Relaxed structures: MoSi2N4 on MoS2

In the stack, the two sheets are strained by up to about 3% to share a cell.

The stack (Mo7N16S6Si8), relaxed in r2SCAN+rVV10:
37
Lattice="5.6419 0 0 -2.821 4.886 0 0 0 27.4105" pbc="T T F"
S 1.88 0.001 7.027
S 4.7 1.628 7.027
S 1.881 3.257 7.027
Mo 5.641 0 8.559
Mo 2.82 1.629 8.559
Mo 0 3.257 8.555
S -0.939 1.633 10.087
S 1.877 3.257 10.089
S -0.94 4.882 10.088
N 1.721 0.987 13.409
N 4.541 0.982 13.413
N 0.31 3.427 13.405
N 3.133 3.427 13.407
Si 0.309 1.799 13.933
Si 3.132 1.799 13.934
Si -1.1 4.243 13.931
Si 1.721 4.239 13.933
N 0.31 1.799 15.663
N 3.131 1.799 15.664
N -1.1 4.242 15.662
N 1.72 4.24 15.663
Mo 0.31 0.17 16.931
Mo 3.131 0.17 16.931
Mo -1.101 2.613 16.931
Mo 1.72 2.613 16.932
N 0.31 1.798 18.199
N 3.131 1.798 18.199
N -1.101 4.242 18.198
N 1.72 4.242 18.199
Si 0.311 1.799 19.93
Si 3.132 1.799 19.93
Si -1.1 4.242 19.93
Si 1.721 4.242 19.93
N 1.721 0.985 20.455
N 4.542 0.985 20.455
N 0.31 3.428 20.455
N 3.131 3.428 20.455
